Relaxed surfaces of AlLi2As2TeCs3 (Cmme)

Miller indices refer to the conventional cell with roughly a = 6.6 Å, b = 20.1 Å, c = 8.3 Å. A slab's termination, or an adsorbate's site, needn't be the most stable one. Unless it was free, the lattice is the bulk crystal's, which may come from another functional.

A (001) slab (4 Al, 8 As, 12 Cs, 8 Li and 4 Te atoms), relaxed in r2SCAN+rVV10:
36
Lattice="6.5815 0 0 -3.2907 10.0644 0 0 0 30.5661" pbc="T T F"
Cs 3.291 1.662 8.176
Cs 3.291 8.403 8.176
Cs 0 5.032 8.319
Te 3.291 5.032 9.707
As 0 1.442 9.853
As 0 8.622 9.853
Al 1.645 0 11.147
Al 4.936 0 11.147
Li 1.65 3.152 11.144
Li 4.931 3.152 11.144
Li -1.65 6.913 11.144
Li 1.65 6.913 11.144
As 3.291 1.441 12.449
As 3.291 8.624 12.449
Te 0 5.032 12.565
Cs 3.291 5.032 13.962
Cs 0 1.67 14.104
Cs 0 8.394 14.104
Cs 3.291 1.67 16.462
Cs 3.291 8.394 16.462
Cs 0 5.032 16.604
Te 3.291 5.032 18.001
As 0 1.441 18.118
As 0 8.624 18.118
Al 1.645 0 19.419
Al 4.936 0 19.419
Li 1.641 3.152 19.422
Li 4.941 3.152 19.422
Li -1.641 6.913 19.422
Li 1.641 6.913 19.422
As 3.291 1.442 20.713
As 3.291 8.622 20.713
Te 0 5.032 20.859
Cs 3.291 5.032 22.248
Cs 0 1.662 22.39
Cs 0 8.403 22.39

A (011) slab (6 Al, 12 As, 18 Cs, 12 Li and 6 Te atoms), relaxed in r2SCAN+rVV10 with the first 26 atoms held:
54
Lattice="6.5815 0 0 0 21.7593 0 0 0 30.7717" pbc="T T F"
Li 1.645 18.848 12.759
Li 4.936 18.848 12.759
Cs 3.291 9.78 13.281
As 0 20.924 13.315
As 3.291 13.285 13.634
Cs 0 2.67 13.668
Li 1.645 15.36 14.191
Li 4.936 15.36 14.191
Cs 0 6.725 14.695
As 0 10.624 14.727
Te 3.291 17.644 14.79
Cs 3.291 21.339 14.937
Al 1.645 12.449 15.386
Al 4.936 12.449 15.386
Cs 3.291 3.559 15.835
Te 3.291 7.254 15.982
As 0 14.274 16.045
Cs 0 18.173 16.077
Li 1.645 9.538 16.581
Li 4.936 9.538 16.581
Cs 0 0.469 17.104
As 3.291 11.613 17.137
As 0 3.975 17.457
Cs 3.291 15.119 17.491
Li 1.645 6.05 18.013
Li 4.936 6.05 18.013
Cs 3.291 0.596 8.246
Cs 0 19.023 9.39
As 0 0.751 9.812
Li 1.402 2.799 10.545
Li 5.18 2.799 10.545
Te 0 5.097 10.884
Cs 3.291 15.94 10.869
As 3.291 19.92 10.875
Al 1.641 21.707 11.547
Al 4.941 21.707 11.547
Cs 0 12.822 11.987
As 3.291 1.841 12.11
Cs 3.291 5.786 12.13
Te 0 16.572 12.139
Te 0 8.326 18.632
Cs 3.291 19.112 18.642
As 3.291 1.298 18.662
Cs 0 12.076 18.784
Al 1.641 3.191 19.225
Al 4.941 3.191 19.225
As 3.291 4.978 19.897
Cs 3.291 8.959 19.903
Te 0 19.801 19.887
Li 1.402 0.34 20.226
Li 5.18 0.34 20.226
As 0 2.388 20.96
Cs 0 5.876 21.382
Cs 3.291 2.543 22.526

A (010) slab (4 Al, 8 As, 12 Cs, 8 Li and 4 Te atoms), relaxed in r2SCAN+rVV10:
36
Lattice="6.5815 0 0 0 8.2643 0 0 0 36.5088" pbc="T T F"
Cs 0 6.042 7.278
Te 3.291 7.13 8.256
Li 1.88 8.154 10.281
Li 4.702 8.154 10.281
Cs 0 2.863 11.313
Cs 3.291 5.209 11.466
As 0 7.084 11.755
As 3.291 1.381 11.891
Al 1.65 0.055 13.274
Al 4.931 0.055 13.274
As 0 1.381 14.672
As 3.291 6.965 14.664
Cs 0 5.321 14.824
Cs 3.291 3.025 14.961
Li 1.652 0.018 16.377
Li 4.93 0.018 16.377
Cs 0 2.819 18.245
Te 0 6.842 18.216
Te 3.291 1.422 18.293
Cs 3.291 5.445 18.264
Li 1.639 8.247 20.132
Li 4.942 8.247 20.132
Cs 0 5.239 21.548
Cs 3.291 2.944 21.685
As 0 1.3 21.845
As 3.291 6.883 21.837
Al 1.641 8.209 23.235
Al 4.941 8.209 23.235
As 0 6.883 24.618
As 3.291 1.18 24.754
Cs 0 3.055 25.043
Cs 3.291 5.402 25.196
Li 1.411 0.11 26.227
Li 5.171 0.11 26.227
Te 0 1.135 28.253
Cs 3.291 2.222 29.231

A (001) slab (6 Al, 12 As, 18 Cs, 12 Li and 6 Te atoms), relaxed in r2SCAN+rVV10 with the first 18 atoms held:
54
Lattice="6.5815 0 0 -3.2907 10.0644 0 0 0 38.8304" pbc="T T F"
Cs 3.291 1.67 16.454
Cs 3.291 8.394 16.454
Cs 0 5.032 16.602
Te 3.291 5.032 17.994
As 0 1.438 18.112
As 0 8.626 18.112
Al 1.645 0 19.415
Al 4.936 0 19.415
Li 1.645 3.147 19.415
Li 4.936 3.147 19.415
Li -1.645 6.917 19.415
Li 1.645 6.917 19.415
As 3.291 1.438 20.718
As 3.291 8.626 20.718
Te 0 5.032 20.837
Cs 3.291 5.032 22.229
Cs 0 1.67 22.376
Cs 0 8.394 22.376
Cs 3.291 1.662 8.176
Cs 3.291 8.403 8.176
Cs 0 5.032 8.319
Te 3.291 5.032 9.707
As 0 1.442 9.853
As 0 8.622 9.853
Al 1.645 0 11.147
Al 4.936 0 11.147
Li 1.65 3.152 11.144
Li 4.931 3.152 11.144
Li -1.65 6.913 11.144
Li 1.65 6.913 11.144
As 3.291 1.441 12.449
As 3.291 8.624 12.449
Te 0 5.032 12.565
Cs 3.291 5.032 13.962
Cs 0 1.67 14.104
Cs 0 8.394 14.104
Cs 3.291 1.67 24.726
Cs 3.291 8.394 24.726
Cs 0 5.032 24.869
Te 3.291 5.032 26.265
As 0 1.441 26.382
As 0 8.624 26.382
Al 1.645 0 27.683
Al 4.936 0 27.683
Li 1.641 3.152 27.686
Li 4.941 3.152 27.686
Li -1.641 6.913 27.686
Li 1.641 6.913 27.686
As 3.291 1.442 28.977
As 3.291 8.622 28.977
Te 0 5.032 29.124
Cs 3.291 5.032 30.512
Cs 0 1.662 30.654
Cs 0 8.403 30.654
